Relaxed structures: P-31m Ta2N(11-2-1) on P42/mnm SnO2(101)

1 cell of Ta2N(11-2-1) on 2 of SnO2(101), with [2-1-13] along [1-1-1]; the film is strained by +3.9% and +2.6% in the plane and −2.1% along its normal. The learned potential PET-MAD placed the film on the substrate, for up to three pairs of terminations. DFT then relaxed up to 6 Å on each side of the interface, with the rest of the substrate held and the rest of the film rigid, and the same atoms of each slab alone.

The strained slab of P-31m Ta2N(11-2-1) alone (15 N and 30 Ta atoms), relaxed in r2SCAN+rVV10:
45
Lattice="4.7519 5.7317 0 -4.7519 5.7317 0 0 0 24" pbc="T T F"
N 0.451 7.064 6.921
N 3.592 7.064 6.919
Ta -4.456 5.525 7.089
Ta -1.004 5.525 7.089
Ta 2.022 5.479 7.105
Ta 0.34 2.903 7.279
Ta -1.049 8.635 7.28
Ta 2.021 8.522 7.36
N -2.73 4.823 8.132
Ta -2.731 6.821 9.101
Ta 0.463 6.874 9.221
Ta 3.578 6.875 9.219
N 0.453 2.679 9.322
N -1.162 8.412 9.322
Ta -1.138 4.217 9.533
Ta 0.431 9.948 9.534
Ta 2.022 4.218 9.577
N 2.022 6.165 10.527
Ta 0.433 2.342 11.439
Ta -1.144 8.075 11.438
Ta 2.021 8.121 11.467
N -1.112 3.919 11.627
N 0.404 9.653 11.628
Ta -2.724 5.46 11.834
Ta 0.45 5.46 11.816
Ta 3.601 5.471 11.813
N -2.735 7.413 12.764
Ta 2.021 3.604 13.708
Ta -1.178 3.673 13.747
Ta 0.459 9.397 13.747
N 0.441 5.164 13.938
N 3.602 5.164 13.938
Ta 0.463 0.956 14.069
Ta -1.166 6.693 14.065
Ta 2.025 6.732 14.163
N 2.023 8.738 15.106
Ta -2.73 5.067 15.877
Ta 0.413 4.977 16.038
Ta 3.631 4.974 16.042
Ta -0.987 2.333 16.124
Ta 0.29 8.064 16.126
N 0.473 0.796 16.344
N -1.177 6.524 16.336
Ta -2.722 8.144 16.307
N 2.022 4.275 17.047

The interface (15 N, 56 O, 28 Sn and 30 Ta atoms), relaxed in r2SCAN+rVV10:
129
Lattice="4.7519 5.7317 0 -4.7519 5.7317 0 0 0 43.2" pbc="T T F"
O 1.494 3.852 7.194
O -3.876 6.72 7.195
O 0.876 6.72 7.195
O 1.494 9.583 7.194
Sn 0.182 5.092 8.068
Sn -2.557 7.959 8.068
Sn 2.195 7.959 8.068
Sn 0.182 10.824 8.068
O -0.911 3.379 8.768
O -1.466 6.245 8.766
O 3.286 6.245 8.766
O -0.911 9.11 8.768
O 1.455 2.027 9.949
O 1.455 7.759 9.949
O -3.832 4.892 9.95
O 0.92 4.892 9.95
Sn -0.032 3.222 10.675
Sn -2.345 6.088 10.675
Sn 2.407 6.088 10.675
Sn -0.032 8.953 10.675
O -0.927 1.568 11.496
O -1.452 4.433 11.494
O 3.3 4.433 11.494
O -0.927 7.299 11.496
O 0.924 3.098 12.523
O -3.3 5.964 12.523
O 1.452 5.964 12.523
O 0.923 8.829 12.523
Sn 0 1.436 13.335
Sn -2.376 4.302 13.335
Sn 2.376 4.302 13.335
Sn 0 7.168 13.335
O -1.452 2.64 14.147
O -0.923 5.506 14.147
O 3.828 5.506 14.147
O -1.452 8.372 14.147
O 0.924 1.306 15.18
O -3.3 4.172 15.18
O 1.452 4.172 15.18
O 0.923 7.037 15.18
Sn 0 5.376 15.992
Sn -2.376 8.242 15.992
Sn 2.376 8.242 15.992
Sn 0 11.107 15.992
O -0.924 3.714 16.804
O -1.452 6.58 16.804
O 3.3 6.58 16.804
O -0.923 9.446 16.804
O 1.452 2.38 17.837
O -3.828 5.246 17.837
O 0.923 5.246 17.837
O 1.452 8.111 17.837
Sn 0 3.584 18.649
Sn -2.376 6.45 18.649
Sn 2.376 6.45 18.649
Sn 0 9.316 18.649
O -0.923 1.922 19.461
O -1.452 4.788 19.461
O 3.299 4.788 19.461
O -0.924 7.654 19.461
O 0.915 3.457 20.503
O -3.321 6.329 20.484
O 1.458 6.32 20.495
O 0.944 9.153 20.461
Sn -0.043 1.795 21.344
Sn -2.405 4.66 21.294
Sn 2.425 4.679 21.279
Sn 0.004 7.517 21.28
O -0.992 5.906 22.133
O -1.41 8.748 22.095
O 3.82 5.883 22.192
O -1.454 3.062 22.263
O -3.446 4.543 23.027
O 1.438 4.488 23.04
O 0.938 1.68 23.154
O 0.811 7.411 23.165
Sn 2.363 2.871 23.853
Sn 0.032 5.622 23.885
Sn 2.165 8.664 24.063
Sn -4.68 5.724 24.157
O 3.101 6.824 24.668
O -1.218 9.851 24.932
O -1.672 7.182 25.226
O 1.238 2.995 25.732
Ta -3.155 6.738 26.577
Ta -0.115 6.71 26.605
Ta 3.016 6.86 26.607
N -1.634 5.214 26.788
N 1.475 5.433 26.78
Ta -3.014 3.656 26.922
Ta 2.876 3.835 26.876
Ta -0.108 3.803 27.076
N -0.115 8.621 27.113
N -0.064 1.77 27.795
Ta -0.083 11.333 28.84
Ta -1.671 5.593 28.922
N -3.257 4.046 29.039
N 3.073 4.054 29.008
Ta 1.465 5.566 28.951
Ta 1.514 2.448 29.21
Ta -1.671 2.457 29.238
Ta -0.088 8.229 29.248
N -0.088 6.296 30.212
Ta -0.087 4.312 31.138
Ta -3.267 4.31 31.155
Ta 3.09 4.319 31.154
N -1.682 2.764 31.332
N 1.518 2.765 31.329
Ta -0.07 1.217 31.528
Ta -1.648 6.948 31.511
Ta 1.502 6.937 31.508
N -0.082 10.721 32.456
Ta -1.629 3.015 33.429
Ta 1.47 3.011 33.431
Ta -0.078 8.793 33.429
N -1.651 7.229 33.639
N 1.498 7.229 33.638
Ta -3.259 5.702 33.756
Ta -0.074 5.657 33.844
Ta 3.109 5.706 33.76
N -0.076 3.67 34.796
Ta -0.077 1.604 35.576
Ta -1.753 7.454 35.679
Ta 1.601 7.46 35.679
Ta -1.788 4.289 35.891
Ta 1.642 4.288 35.888
Ta -0.07 10.034 35.891
N -3.257 5.84 36.014
N 3.105 5.838 36.02

The strained slab of P-31m Ta2N(11-2-1) alone (15 N and 30 Ta atoms), relaxed in r2SCAN+rVV10:
45
Lattice="4.7519 5.7317 0 -4.7519 5.7317 0 0 0 24" pbc="T T F"
N -1.611 7.954 6.91
N -1.703 5.28 7.706
N 1.433 5.403 7.69
Ta -3.183 6.918 7.747
Ta -0.181 6.894 7.801
Ta 2.89 6.964 7.851
Ta 2.85 3.846 7.994
Ta -3.139 3.827 8.077
Ta -0.132 3.898 8.151
N -0.112 1.862 8.903
Ta 4.61 5.627 9.878
Ta -1.714 5.613 9.96
Ta 1.417 5.588 9.98
N -3.309 4.058 10.102
N 3.052 4.071 10.084
Ta -1.698 2.512 10.307
Ta 1.458 2.525 10.267
Ta -0.134 8.255 10.314
N -0.124 6.311 11.265
Ta -3.306 4.361 12.215
Ta -0.126 4.362 12.198
Ta 3.051 4.37 12.213
N -1.721 2.814 12.392
N 1.479 2.816 12.389
Ta -0.109 1.267 12.588
Ta -1.687 6.998 12.571
Ta 1.464 6.988 12.568
N -0.121 10.771 13.516
Ta -1.667 3.066 14.489
Ta 1.431 3.061 14.491
Ta -0.117 8.843 14.489
N -1.689 7.279 14.699
N 1.459 7.279 14.698
Ta -3.297 5.753 14.816
Ta 3.071 5.756 14.82
Ta -0.113 5.707 14.904
N -0.115 3.721 15.856
Ta -0.116 1.654 16.636
Ta -1.791 7.504 16.739
Ta 1.562 7.51 16.739
Ta 1.603 4.339 16.948
Ta -1.827 4.34 16.951
Ta -0.109 10.084 16.951
N -3.296 5.89 17.074
N 3.066 5.888 17.08
